Relaxed crystal structures

Hf3Te (I-4), relaxed in r2SCAN:
{"group": "I-4", "cell": {"a": 11.215, "c": 5.596}, "sites": [["Hf", "8g", 0.0175, 0.1432, 0.2287], ["Hf", "8g", 0.0831, 0.6026, 0.0445], ["Hf", "8g", 0.1878, 0.7171, 0.4858], ["Te", "8g", 0.0306, 0.2118, 0.7273]]}

La3TeS2 (P-3m1), relaxed in r2SCAN:
{"group": "P-3m1", "cell": {"a": 4.291, "c": 10.623}, "sites": [["La", "1a", 0, 0, 0], ["La", "2d", "1/3", "2/3", 0.3023], ["Te", "1b", 0, 0, 0.5], ["S", "2d", "1/3", "2/3", 0.8457]]}

La3TeS2 (P-3m1), relaxed in PBEsol:
{"group": "P-3m1", "cell": {"a": 4.223, "c": 10.48}, "sites": [["La", "1a", 0, 0, 0], ["La", "2d", "1/3", "2/3", 0.3024], ["Te", "1b", 0, 0, 0.5], ["S", "2d", "1/3", "2/3", 0.8458]]}

LaTe (Fm-3m), relaxed in r2SCAN:
{"group": "Fm-3m", "cell": {"a": 6.494}, "sites": [["La", "4a", 0, 0, 0], ["Te", "4b", 0.5, 0.5, 0.5]]}

Zr3Te (I-4), relaxed in r2SCAN:
{"group": "I-4", "cell": {"a": 11.391, "c": 5.665}, "sites": [["Zr", "8g", 0.0196, 0.1414, 0.2278], ["Zr", "8g", 0.0823, 0.6031, 0.0386], ["Zr", "8g", 0.1856, 0.7172, 0.487], ["Te", "8g", 0.0329, 0.2113, 0.7265]]}

La4TeS3 (P63/mmc), relaxed in r2SCAN:
{"group": "P6_3/mmc", "cell": {"a": 4.23, "c": 28.531}, "sites": [["La", "4e", 0, 0, 0.1732], ["La", "4f", "1/3", "2/3", 0.0606], ["Te", "2c", "1/3", "2/3", 0.25], ["S", "2a", 0, 0, 0], ["S", "4f", "1/3", "2/3", 0.6169]]}

La4TeS3 (R-3m), relaxed in r2SCAN:
{"group": "R-3m", "cell": {"a": 4.248, "c": 42.31}, "sites": [["Te", "3a", 0, 0, 0], ["La", "6c", 0, 0, 0.1264], ["S", "6c", 0, 0, 0.245], ["La", "6c", 0, 0, 0.3839], ["S", "3b", 0, 0, 0.5]]}

La4TeS3 (R-3m), relaxed in LDA:
{"group": "R-3m", "cell": {"a": 4.152, "c": 41.468}, "sites": [["Te", "3a", 0, 0, 0], ["La", "6c", 0, 0, 0.1268], ["S", "6c", 0, 0, 0.245], ["La", "6c", 0, 0, 0.3836], ["S", "3b", 0, 0, 0.5]]}

Hf3Te (P4/nmm), relaxed in r2SCAN:
{"group": "P4/nmm", "origin": 2, "cell": {"a": 3.726, "c": 14.121}, "sites": [["Hf", "2c", 0.25, 0.25, 0.0526], ["Hf", "2c", 0.25, 0.25, 0.8337], ["Hf", "2c", 0.25, 0.25, 0.2915], ["Te", "2c", 0.25, 0.25, 0.6155]]}
